Relaxed point defects in BeSiN2 (Pna21)

Each is one defect in a periodic cell, named by the atoms that it adds and removes. Nearby atoms may have rearranged, and its site needn't be the most stable one. Unless it was free, the lattice is the bulk crystal's, which may come from another functional.

One interstitial Be atom (Be33N64Si32, charge +2), loosely relaxed in r2SCAN+rVV10:
129
Lattice="0 5.734 -9.3355 0 -5.734 -9.3355 -9.9306 5.734 0" pbc="T T T"
N -2.067 2.138 -16.9
N -4.571 3.566 -16.906
N -9.521 6.47 -16.905
Be -0.426 -0.725 -16.334
Si -2.905 0.72 -16.333
Si -5.388 2.139 -16.323
Be -7.874 3.539 -16.33
N -0.417 -0.731 -14.572
N -2.878 0.702 -14.587
N -5.361 2.166 -14.578
N -0.395 2.163 -14.594
N -7.867 3.609 -14.581
N -2.905 3.602 -14.563
N -7.84 6.433 -14.577
N -5.386 4.995 -14.545
Si -2.053 -0.715 -14.007
Be -4.549 0.721 -14.003
Be -7.036 2.148 -14.007
Be -2.07 2.152 -14.006
Si -9.513 3.584 -14.006
Si -4.533 3.573 -13.984
Si -7.027 5.009 -13.984
Be -9.536 6.451 -13.987
N -2.082 -0.705 -12.261
N -9.535 3.566 -12.26
N -2.094 5.036 -12.255
N -9.539 9.3 -12.266
N -4.541 0.734 -12.219
N -7.031 2.135 -12.231
N -2.061 2.142 -12.243
N -4.573 3.567 -12.24
N -7.056 5.031 -12.248
N -9.512 6.466 -12.231
N -4.549 6.471 -12.221
N -7.03 7.863 -12.231
Si -0.43 -3.583 -11.676
Be -2.891 -2.147 -11.66
Be -5.381 -0.704 -11.686
Be -0.409 -0.72 -11.672
Si -7.885 0.719 -11.704
Si -2.882 0.719 -11.702
Si -5.392 2.15 -11.686
Si -0.426 2.149 -11.676
Be -7.871 3.591 -11.679
Be -2.891 3.588 -11.666
Be -5.379 5.02 -11.66
Si -7.877 6.449 -11.664
N -0.399 -3.571 -9.925
N -2.914 -2.126 -9.893
N -5.411 -0.697 -9.855
N -0.42 -0.738 -9.899
N -7.848 0.689 -9.94
N -2.844 0.701 -9.947
N -5.365 2.146 -9.908
N -0.412 2.155 -9.926
N -7.878 3.605 -9.902
N -2.91 3.597 -9.893
N -5.392 4.996 -9.892
N -0.426 4.995 -9.9
N -7.847 6.429 -9.917
N -2.884 6.436 -9.916
N -5.372 7.915 -9.911
N -7.906 9.276 -9.926
Be -4.425 0.741 -9.517
Si -7.106 -0.799 -9.446
Be -7.088 2.202 -9.433
Be -2.078 -3.589 -9.333
Si -4.541 -2.154 -9.318
Si -2.05 -0.726 -9.34
Be -9.542 0.716 -9.344
Be -2.064 2.156 -9.34
Si -9.521 3.581 -9.342
Si -4.539 3.597 -9.329
Si -7.029 5.021 -9.335
Si -2.066 5.02 -9.335
Be -9.523 6.448 -9.335
Be -4.553 6.455 -9.329
Be -7.04 7.854 -9.33
Si -9.544 9.3 -9.341
Be -6.032 0.683 -8.258
N -7.005 -0.623 -7.656
N -2.099 -0.699 -7.594
N -6.941 2.032 -7.601
N -2.069 2.137 -7.567
N -9.526 3.559 -7.592
N -4.559 3.602 -7.577
N -7.053 5.028 -7.584
N -2.085 5.037 -7.586
N -9.513 6.467 -7.566
N -4.545 6.472 -7.561
N -7.026 7.868 -7.562
N -9.527 9.303 -7.593
N -4.567 0.766 -7.548
Si -0.438 -3.578 -6.999
Be -2.886 -2.154 -6.989
Be -0.412 -0.713 -6.998
Si -7.938 0.71 -6.952
Si -2.886 0.718 -7
Si -0.424 2.148 -7
Be -7.888 3.632 -6.996
Be -2.875 3.602 -6.989
Be -5.373 5.045 -6.99
Si -7.878 6.45 -6.997
Be -5.33 -0.817 -6.897
Si -5.336 2.255 -6.898
N -2.89 0.701 -5.261
N -0.398 2.167 -5.257
N -7.844 6.433 -5.251
N -0.426 -0.733 -5.237
N -5.354 2.189 -5.203
N -7.866 3.593 -5.246
N -2.904 3.604 -5.223
N -5.384 5.005 -5.22
Si -2.062 -0.716 -4.664
Be -2.074 2.153 -4.662
Si -9.516 3.584 -4.676
Si -7.025 5.015 -4.672
Be -9.528 6.451 -4.672
Be -4.545 0.719 -4.637
Be -7.043 2.155 -4.642
Si -4.527 3.615 -4.625
N -2.069 2.136 -2.895
N -4.574 3.585 -2.887
N -7.059 5.026 -2.917
N -9.521 6.466 -2.902
Be -7.882 3.56 -2.369
Be -0.42 -0.722 -2.34
Si -2.907 0.72 -2.328
Si -5.392 2.153 -2.325

One interstitial Be atom (Be33N64Si32, charge +1, atomic moments summing to 0.6 μB), loosely relaxed in r2SCAN+rVV10:
129
Lattice="0 5.734 -9.3355 0 -5.734 -9.3355 -9.9306 5.734 0" pbc="T T T"
N -2.069 2.137 -16.903
N -4.57 3.56 -16.928
N -7.041 5.071 -16.902
N -9.534 6.471 -16.899
Be -0.429 -0.727 -16.333
Si -2.904 0.718 -16.338
Si -5.388 2.138 -16.339
Be -7.866 3.563 -16.324
N -0.419 -0.73 -14.565
N -2.875 0.702 -14.592
N -5.359 2.167 -14.594
N -0.395 2.166 -14.588
N -7.871 3.603 -14.566
N -2.904 3.601 -14.572
N -5.387 4.99 -14.54
N -7.852 6.434 -14.543
Si -2.056 -0.713 -14.003
Be -4.549 0.721 -14.008
Be -7.038 2.147 -14.011
Be -2.071 2.15 -14.001
Si -9.514 3.582 -14.003
Si -4.531 3.569 -13.99
Si -7.03 5.004 -13.973
Be -9.543 6.453 -13.969
N -2.086 -0.701 -12.258
N -7.032 2.137 -12.252
N -9.539 3.568 -12.257
N -4.565 3.571 -12.257
N -2.091 5.033 -12.26
N -9.534 9.305 -12.259
N -4.54 0.736 -12.245
N -2.059 2.137 -12.236
N -7.056 5.032 -12.239
N -9.514 6.47 -12.221
N -4.546 6.465 -12.229
N -7.028 7.871 -12.222
Si -0.432 -3.585 -11.68
Be -2.888 -2.152 -11.664
Be -5.368 -0.727 -11.701
Be -0.413 -0.719 -11.665
Si -7.896 0.721 -11.72
Si -2.899 0.72 -11.684
Si -5.391 2.153 -11.699
Si -0.423 2.156 -11.665
Be -7.865 3.581 -11.668
Be -2.891 3.586 -11.669
Be -5.375 5.016 -11.662
Si -7.875 6.454 -11.658
N -5.351 -0.792 -9.971
N -7.915 0.708 -9.991
N -5.35 2.184 -9.959
N -0.403 -3.568 -9.93
N -2.892 -2.144 -9.898
N -0.421 -0.734 -9.896
N -2.878 0.7 -9.933
N -0.392 2.174 -9.919
N -7.867 3.593 -9.896
N -2.901 3.6 -9.899
N -5.389 5 -9.897
N -0.425 5.001 -9.905
N -7.844 6.436 -9.914
N -2.878 6.432 -9.922
N -5.359 7.881 -9.918
N -7.858 9.356 -9.896
Be -4.554 0.704 -9.469
Si -4.531 -2.175 -9.355
Si -7.004 -0.663 -9.411
Be -9.537 0.718 -9.362
Be -7.042 2.119 -9.417
Si -4.539 3.591 -9.353
Be -2.069 -3.589 -9.34
Si -2.061 -0.721 -9.345
Be -2.069 2.152 -9.343
Si -9.511 3.579 -9.345
Si -7.027 5.015 -9.34
Si -2.059 5.017 -9.34
Be -4.552 6.445 -9.336
Be -9.521 6.455 -9.336
Be -7.034 7.892 -9.336
Si -9.5 9.329 -9.342
Be -6.109 0.663 -8.049
N -2.104 -0.698 -7.595
N -2.072 2.135 -7.569
N -9.53 3.559 -7.592
N -4.557 3.604 -7.59
N -7.054 5.025 -7.588
N -2.085 5.036 -7.59
N -9.515 6.469 -7.569
N -4.542 6.468 -7.566
N -7.027 7.871 -7.564
N -9.528 9.31 -7.59
N -4.574 0.767 -7.53
N -6.97 2.052 -7.546
Si -0.442 -3.574 -6.998
Be -2.891 -2.154 -7.001
Be -0.415 -0.714 -7.004
Si -2.899 0.718 -7.002
Si -0.425 2.154 -7.009
Be -7.881 3.611 -6.997
Be -2.876 3.602 -6.998
Be -5.373 5.043 -7
Si -7.877 6.452 -7.008
Be -5.329 -0.842 -6.882
Si -7.968 0.704 -6.912
Si -5.337 2.27 -6.896
N -2.886 0.7 -5.26
N -0.401 2.171 -5.264
N -7.845 6.433 -5.264
N -0.426 -0.737 -5.242
N -5.355 2.187 -5.202
N -7.868 3.594 -5.243
N -2.901 3.606 -5.232
N -5.383 5.002 -5.232
Si -2.061 -0.718 -4.669
Be -2.072 2.151 -4.666
Si -9.512 3.587 -4.669
Si -7.026 5.018 -4.678
Be -9.533 6.454 -4.684
Be -4.544 0.715 -4.64
Be -7.047 2.161 -4.63
Si -4.524 3.61 -4.635
N -2.069 2.133 -2.902
N -4.559 3.564 -2.912
N -7.057 5.034 -2.937
N -9.532 6.471 -2.934
Be -0.416 -0.714 -2.342
Si -2.905 0.716 -2.333
Si -5.386 2.147 -2.328
Be -7.862 3.59 -2.331

One interstitial Si atom (Be32N64Si33, charge +4), loosely relaxed in r2SCAN+rVV10:
129
Lattice="0 5.734 -9.3355 0 -5.734 -9.3355 -9.9306 5.734 0" pbc="T T T"
N -2.062 2.137 -16.889
N -4.575 3.57 -16.88
N -9.501 6.473 -16.909
Be -0.417 -0.726 -16.329
Si -2.901 0.72 -16.325
Si -5.389 2.136 -16.302
Be -7.915 3.461 -16.292
N -0.406 -0.729 -14.58
N -2.879 0.7 -14.568
N -0.386 2.162 -14.594
N -7.866 3.61 -14.58
N -2.903 3.604 -14.554
N -7.824 6.438 -14.592
N -5.355 2.159 -14.547
N -5.387 4.988 -14.514
Si -2.039 -0.729 -14.026
Be -4.539 0.713 -14.044
Be -7.045 2.151 -14.011
Be -2.053 2.165 -14.021
Si -9.516 3.585 -14.002
Si -4.523 3.578 -13.973
Si -7.029 5.013 -13.974
Be -9.531 6.453 -13.991
N -2.058 -0.725 -12.284
N -2.033 2.17 -12.267
N -9.535 3.565 -12.257
N -9.528 9.312 -12.264
N -7.046 2.141 -12.227
N -4.569 3.567 -12.218
N -7.059 5.031 -12.239
N -2.096 5.035 -12.239
N -9.507 6.469 -12.231
N -4.552 6.47 -12.198
N -7.032 7.866 -12.221
N -4.52 0.732 -12.08
Be -5.426 -0.757 -11.77
Si -2.76 0.726 -11.755
Si -0.438 -3.58 -11.669
Be -0.393 -0.724 -11.673
Si -7.898 0.718 -11.719
Si -5.428 2.191 -11.72
Si -0.403 2.16 -11.677
Be -7.895 3.613 -11.681
Be -2.881 3.595 -11.652
Si -7.878 6.45 -11.655
Be -2.884 -2.151 -11.649
Be -5.384 5.028 -11.646
Be -4.404 0.636 -10.328
N -2.824 0.694 -10
N -0.403 -3.57 -9.916
N -2.921 -2.119 -9.884
N -0.43 -0.731 -9.899
N -7.831 0.687 -9.939
N -5.381 2.075 -9.872
N -0.427 2.147 -9.927
N -7.906 3.63 -9.907
N -2.918 3.585 -9.882
N -5.399 4.963 -9.875
N -0.43 4.992 -9.889
N -7.846 6.43 -9.907
N -2.891 6.433 -9.898
N -5.382 7.931 -9.894
N -7.934 9.241 -9.933
N -5.433 -0.659 -9.818
Si -7.187 -0.844 -9.449
Be -7.217 2.253 -9.432
Be -2.079 -3.594 -9.319
Si -4.522 -2.176 -9.278
Si -2.058 -0.716 -9.337
Be -9.578 0.718 -9.325
Be -2.076 2.145 -9.34
Si -9.547 3.595 -9.335
Si -4.525 3.595 -9.286
Si -7.036 5.027 -9.322
Si -2.071 5.017 -9.321
Be -9.53 6.447 -9.331
Be -4.55 6.449 -9.313
Be -7.045 7.839 -9.316
Si -9.572 9.283 -9.333
Si -5.797 0.752 -8.598
N -6.939 -0.57 -7.714
N -6.881 1.996 -7.663
N -2.106 -0.696 -7.593
N -2.072 2.136 -7.565
N -9.528 3.566 -7.587
N -7.056 5.035 -7.571
N -2.083 5.034 -7.572
N -9.517 6.468 -7.56
N -9.521 9.297 -7.586
N -4.562 3.592 -7.546
N -4.547 6.472 -7.545
N -7.027 7.869 -7.547
N -4.578 0.766 -7.414
Si -0.43 -3.58 -6.994
Be -2.877 -2.151 -6.975
Be -0.424 -0.704 -6.99
Si -7.915 0.709 -6.962
Si -2.866 0.72 -6.98
Si -0.431 2.144 -6.99
Be -2.869 3.596 -6.975
Be -7.95 3.729 -6.964
Be -5.374 5.051 -6.977
Si -7.888 6.455 -6.988
Be -5.322 -0.815 -6.844
Si -5.338 2.272 -6.82
N -7.869 3.597 -5.252
N -0.428 -0.73 -5.23
N -2.888 0.704 -5.242
N -0.401 2.168 -5.249
N -2.906 3.596 -5.216
N -5.379 5.013 -5.19
N -7.847 6.438 -5.241
N -5.371 2.204 -5.147
Si -9.523 3.588 -4.672
Si -7.033 5.018 -4.676
Be -9.538 6.453 -4.666
Si -2.061 -0.712 -4.649
Be -4.543 0.714 -4.611
Be -2.074 2.148 -4.646
Be -7.054 2.157 -4.621
Si -4.517 3.619 -4.601
N -2.076 2.139 -2.88
N -4.574 3.591 -2.864
N -7.061 5.026 -2.915
N -9.527 6.465 -2.89
Be -7.893 3.546 -2.379
Be -0.427 -0.72 -2.332
Si -2.908 0.719 -2.312
Si -5.396 2.148 -2.312

One interstitial Si atom (Be32N64Si33, charge +3, atomic moments summing to 0.6 μB), loosely relaxed in r2SCAN+rVV10:
129
Lattice="0 5.734 -9.3355 0 -5.734 -9.3355 -9.9306 5.734 0" pbc="T T T"
N -2.066 2.139 -16.888
N -4.588 3.573 -16.891
N -7.085 4.986 -16.882
N -9.511 6.473 -16.899
Be -0.414 -0.727 -16.332
Si -2.904 0.723 -16.328
Si -5.402 2.138 -16.312
Be -7.892 3.536 -16.298
N -0.404 -0.735 -14.577
N -2.875 0.698 -14.571
N -5.355 2.156 -14.553
N -0.387 2.167 -14.589
N -2.905 3.608 -14.562
N -7.836 6.437 -14.561
N -7.872 3.591 -14.544
N -5.397 4.989 -14.515
Si -2.036 -0.736 -14.037
Be -4.539 0.709 -14.049
Be -7.055 2.147 -14.007
Be -2.047 2.172 -14.03
Si -9.515 3.574 -13.998
Si -4.53 3.581 -13.987
Si -7.04 5.005 -13.963
Be -9.526 6.454 -13.987
N -2.048 -0.732 -12.296
N -2.014 2.183 -12.276
N -9.537 3.561 -12.251
N -9.518 9.321 -12.257
N -7.042 2.128 -12.222
N -4.564 3.569 -12.234
N -7.059 5.028 -12.225
N -2.098 5.035 -12.244
N -9.504 6.471 -12.224
N -4.554 6.466 -12.201
N -7.034 7.872 -12.202
N -4.498 0.728 -12.11
Be -5.436 -0.782 -11.762
Si -2.729 0.733 -11.787
Si -0.441 -3.583 -11.669
Be -2.882 -2.155 -11.654
Be -0.384 -0.728 -11.672
Si -7.918 0.71 -11.706
Si -5.417 2.189 -11.739
Si -0.385 2.171 -11.672
Be -7.89 3.599 -11.67
Be -2.878 3.599 -11.659
Be -5.386 5.025 -11.648
Si -7.873 6.451 -11.644
Be -4.348 0.574 -10.415
N -7.938 0.699 -9.962
N -2.791 0.693 -10.029
N -0.417 -3.564 -9.917
N -2.907 -2.126 -9.888
N -5.368 -0.695 -9.874
N -0.419 -0.728 -9.899
N -5.309 2.106 -9.923
N -0.4 2.165 -9.925
N -7.9 3.612 -9.894
N -2.906 3.594 -9.886
N -5.397 4.968 -9.878
N -0.436 4.995 -9.892
N -7.841 6.434 -9.898
N -2.891 6.433 -9.902
N -5.372 7.92 -9.896
N -7.886 9.325 -9.895
Be -7.302 2.184 -9.371
Be -2.077 -3.592 -9.32
Si -4.516 -2.18 -9.293
Si -7.141 -0.726 -9.32
Si -2.047 -0.72 -9.344
Be -9.591 0.717 -9.33
Be -2.059 2.153 -9.348
Si -9.546 3.593 -9.333
Si -4.513 3.609 -9.295
Si -7.036 5.019 -9.316
Si -2.064 5.021 -9.321
Be -9.522 6.455 -9.327
Be -4.552 6.453 -9.314
Be -7.047 7.876 -9.309
Si -9.534 9.31 -9.326
Si -5.621 0.84 -8.732
N -2.117 -0.691 -7.601
N -6.952 2.057 -7.587
N -2.079 2.13 -7.572
N -9.536 3.567 -7.586
N -4.574 3.583 -7.552
N -7.059 5.028 -7.568
N -2.093 5.034 -7.573
N -9.523 6.464 -7.56
N -9.544 9.296 -7.583
N -4.548 6.472 -7.546
N -7.035 7.86 -7.543
N -4.595 0.777 -7.406
Si -0.428 -3.581 -6.992
Be -2.89 -2.146 -6.984
Be -0.42 -0.71 -6.993
Si -2.878 0.721 -6.98
Si -0.432 2.148 -6.997
Be -2.878 3.59 -6.983
Be -7.908 3.65 -6.98
Be -5.381 5.05 -6.982
Si -7.89 6.452 -6.99
Be -5.419 -0.824 -6.863
Si -7.91 0.676 -6.946
Si -5.39 2.277 -6.815
N -0.412 2.166 -5.253
N -0.432 -0.733 -5.234
N -2.893 0.702 -5.244
N -7.868 3.596 -5.239
N -2.91 3.593 -5.225
N -5.381 5.01 -5.195
N -7.852 6.434 -5.243
N -5.375 2.2 -5.142
Si -2.062 -0.713 -4.653
Be -2.076 2.145 -4.65
Si -9.515 3.592 -4.669
Si -7.038 5.018 -4.673
Be -9.545 6.453 -4.674
Be -4.553 0.71 -4.615
Be -7.066 2.156 -4.606
Si -4.521 3.613 -4.607
N -2.08 2.136 -2.885
N -4.568 3.58 -2.874
N -7.059 5.034 -2.919
N -9.542 6.468 -2.915
Be -0.425 -0.715 -2.332
Si -2.911 0.718 -2.315
Si -5.395 2.146 -2.309
Be -7.874 3.578 -2.331

N in place of one Be atom (Be31N65Si32, charge +1), loosely relaxed in r2SCAN+rVV10:
128
Lattice="0 5.734 -9.3355 0 -5.734 -9.3355 -9.9306 5.734 0" pbc="T T T"
N -2.098 2.15 -16.884
N -4.579 3.572 -16.922
N -7.069 5.037 -16.944
Be -0.475 -0.788 -16.333
Si -2.923 0.717 -16.321
Si -5.395 2.155 -16.335
Be -7.867 3.588 -16.337
N -0.424 -0.735 -14.581
N -2.88 0.701 -14.582
N -5.361 2.168 -14.592
N -0.397 2.166 -14.6
N -7.877 3.603 -14.57
N -2.91 3.605 -14.563
N -5.398 5.006 -14.573
N -7.877 6.437 -14.642
Si -2.068 -0.719 -13.997
Be -4.559 0.719 -13.994
Be -7.032 2.154 -14.006
Be -2.09 2.151 -13.989
Si -9.507 3.575 -13.993
Si -4.552 3.589 -14.004
Si -7.039 5.022 -14.021
Be -9.528 6.449 -14.007
N -2.082 -0.709 -12.252
N -7.015 2.15 -12.258
N -4.571 3.573 -12.261
N -7.061 5.038 -12.272
N -2.094 5.031 -12.256
N -9.535 9.288 -12.257
N -4.539 0.733 -12.229
N -2.064 2.13 -12.23
N -9.54 3.544 -12.229
N -9.512 6.456 -12.241
N -4.543 6.465 -12.232
N -7.027 7.863 -12.241
Si -0.4 -3.632 -11.669
Be -2.886 -2.156 -11.662
Be -5.362 -0.725 -11.668
Be -0.414 -0.73 -11.666
Si -7.819 0.719 -11.677
Si -2.902 0.711 -11.666
Si -0.425 2.138 -11.673
Si -5.381 2.153 -11.673
Be -7.848 3.583 -11.676
Be -2.901 3.582 -11.669
Be -5.378 5.015 -11.675
Si -7.872 6.451 -11.677
N -7.581 0.75 -9.98
N -0.531 4.862 -9.953
N -2.884 -2.157 -9.886
N -5.345 -0.758 -9.899
N -0.42 -0.765 -9.896
N -2.866 0.688 -9.918
N -0.385 2.14 -9.923
N -5.327 2.177 -9.927
N -7.859 3.604 -9.893
N -2.923 3.583 -9.897
N -5.388 5.003 -9.899
N -7.845 6.437 -9.927
N -2.885 6.429 -9.908
N -5.362 7.892 -9.923
N -7.869 9.348 -9.906
N -0.377 -3.619 -9.8
Si -6.987 -0.723 -9.355
Be -2.132 -3.599 -9.29
Si -4.532 -2.169 -9.333
Si -2.061 -0.726 -9.326
Be -4.544 0.716 -9.34
Be -2.072 2.141 -9.335
Be -6.973 2.17 -9.35
Si -9.463 3.627 -9.284
Si -4.546 3.587 -9.334
Si -7.018 5.031 -9.334
Si -2.107 4.992 -9.328
Be -4.567 6.45 -9.33
Be -9.509 6.45 -9.332
Be -7.036 7.887 -9.337
Si -9.503 9.299 -9.339
N -9.582 0.867 -9.181
N -9.554 0.852 -7.692
N -2.09 -0.695 -7.58
N -4.544 0.738 -7.565
N -2.063 2.136 -7.561
N -7.02 2.159 -7.577
N -9.535 3.608 -7.559
N -4.572 3.574 -7.584
N -7.055 5.043 -7.586
N -2.096 5.039 -7.582
N -9.511 6.478 -7.563
N -4.552 6.47 -7.561
N -7.033 7.875 -7.565
N -9.546 9.314 -7.59
Si -0.488 -3.485 -6.979
Be -2.924 -2.127 -6.985
Be -5.374 -0.712 -7.002
Be -0.42 -0.68 -6.979
Si -7.829 0.737 -7.046
Si -2.909 0.724 -6.993
Si -5.381 2.155 -6.998
Si -0.428 2.151 -6.995
Be -7.845 3.603 -6.983
Be -2.904 3.577 -6.991
Be -5.377 5.018 -6.995
Si -7.872 6.46 -6.997
N -5.365 2.167 -5.253
N -7.842 6.433 -5.25
N -0.421 -0.731 -5.217
N -2.879 0.705 -5.245
N -0.394 2.162 -5.243
N -7.87 3.604 -5.233
N -2.901 3.595 -5.222
N -5.381 5 -5.231
Si -2.066 -0.715 -4.663
Be -4.559 0.72 -4.665
Be -2.066 2.145 -4.657
Be -7.041 2.157 -4.677
Si -9.503 3.589 -4.66
Si -4.543 3.582 -4.662
Si -7.017 5.016 -4.669
Be -9.509 6.448 -4.656
N -2.041 2.119 -2.857
N -4.559 3.559 -2.917
N -7.038 5.021 -2.93
N -9.483 6.439 -2.85
Be -0.422 -0.745 -2.336
Si -2.911 0.705 -2.323
Si -5.388 2.146 -2.337
Be -7.856 3.585 -2.341

N in place of one Be atom (Be31N65Si32, charge +3), loosely relaxed in r2SCAN+rVV10:
128
Lattice="0 5.734 -9.3355 0 -5.734 -9.3355 -9.9306 5.734 0" pbc="T T T"
N -2.082 2.137 -16.905
N -4.579 3.579 -16.917
N -7.06 5.022 -16.915
Be -0.472 -0.811 -16.31
Si -2.927 0.725 -16.303
Si -5.394 2.158 -16.322
Be -7.855 3.567 -16.3
N -0.421 -0.734 -14.582
N -2.88 0.707 -14.573
N -0.376 2.141 -14.639
N -5.366 2.171 -14.574
N -7.87 3.596 -14.551
N -2.908 3.601 -14.557
N -5.391 5.007 -14.559
N -7.872 6.431 -14.634
Si -2.068 -0.715 -13.992
Be -4.56 0.723 -13.985
Be -7.032 2.148 -14.003
Be -2.087 2.147 -13.998
Si -9.506 3.579 -13.999
Si -4.549 3.589 -13.99
Si -7.028 5.016 -14.004
Be -9.525 6.443 -14.005
N -7.063 5.038 -12.258
N -9.542 9.308 -12.264
N -2.084 -0.701 -12.248
N -4.545 0.736 -12.217
N -7.035 2.128 -12.191
N -2.062 2.14 -12.232
N -9.538 3.549 -12.234
N -4.571 3.574 -12.24
N -2.075 5.041 -12.239
N -9.519 6.469 -12.229
N -4.546 6.472 -12.224
N -7.034 7.868 -12.236
Si -0.415 -3.619 -11.736
Be -2.902 -2.137 -11.662
Be -5.373 -0.709 -11.668
Be -0.422 -0.725 -11.671
Si -7.897 0.716 -11.742
Si -2.902 0.719 -11.665
Si -5.378 2.152 -11.661
Si -0.429 2.156 -11.679
Be -7.851 3.596 -11.668
Be -2.889 3.59 -11.671
Be -5.378 5.023 -11.667
Si -7.875 6.454 -11.671
N -0.264 -3.746 -9.867
N -2.91 -2.138 -9.886
N -0.427 -0.803 -9.903
N -5.422 -0.7 -9.892
N -8.028 0.693 -9.869
N -2.865 0.705 -9.913
N -5.362 2.174 -9.907
N -0.402 2.228 -9.923
N -7.842 3.609 -9.892
N -2.861 3.635 -9.889
N -5.376 5.014 -9.892
N -7.851 6.437 -9.918
N -2.885 6.459 -9.912
N -5.371 7.911 -9.916
N -7.866 9.327 -9.901
N -0.321 5.177 -9.833
Be -2.192 -3.592 -9.285
Si -4.562 -2.14 -9.327
Si -7.026 -0.779 -9.295
Si -2.068 -0.72 -9.321
N -9.489 0.718 -9.332
Be -4.545 0.734 -9.316
Be -6.995 2.244 -9.293
Be -2.071 2.157 -9.316
Si -9.44 3.606 -9.299
Si -4.528 3.604 -9.326
Si -7.005 5.041 -9.324
Si -2.106 5.071 -9.29
Be -9.5 6.453 -9.321
Be -4.578 6.467 -9.318
Be -7.025 7.862 -9.322
Si -9.454 9.294 -9.289
N -9.49 0.754 -7.781
N -2.086 -0.699 -7.579
N -4.542 0.738 -7.555
N -2.064 2.138 -7.555
N -7.009 2.15 -7.571
N -9.524 3.575 -7.584
N -4.557 3.58 -7.582
N -7.049 5.038 -7.58
N -2.081 5.052 -7.567
N -9.51 6.471 -7.566
N -4.549 6.476 -7.553
N -7.033 7.873 -7.556
N -9.542 9.303 -7.57
Si -0.467 -3.521 -7.026
Be -2.916 -2.124 -6.984
Be -5.351 -0.713 -6.978
Be -0.422 -0.699 -6.996
Si -7.798 0.728 -7.022
Si -2.905 0.72 -6.987
Si -0.435 2.135 -6.986
Si -5.36 2.163 -6.987
Be -7.835 3.603 -6.976
Be -2.901 3.577 -6.979
Be -5.373 5.024 -6.984
Si -7.867 6.453 -6.993
N -0.424 -0.745 -5.236
N -2.876 0.705 -5.238
N -5.363 2.172 -5.246
N -0.397 2.163 -5.242
N -7.861 3.602 -5.226
N -2.903 3.602 -5.218
N -5.385 5.006 -5.215
N -7.844 6.435 -5.244
Si -2.064 -0.717 -4.667
Be -4.557 0.723 -4.658
Be -7.034 2.156 -4.669
Be -2.078 2.154 -4.667
Si -9.5 3.579 -4.687
Si -4.543 3.589 -4.653
Si -7.019 5.019 -4.665
Be -9.52 6.439 -4.709
N -2.056 2.138 -2.857
N -4.574 3.575 -2.904
N -7.063 5.037 -2.896
N -9.52 6.446 -2.926
Be -0.407 -0.705 -2.433
Be -7.862 3.572 -2.351
Si -2.918 0.719 -2.332
Si -5.394 2.154 -2.332
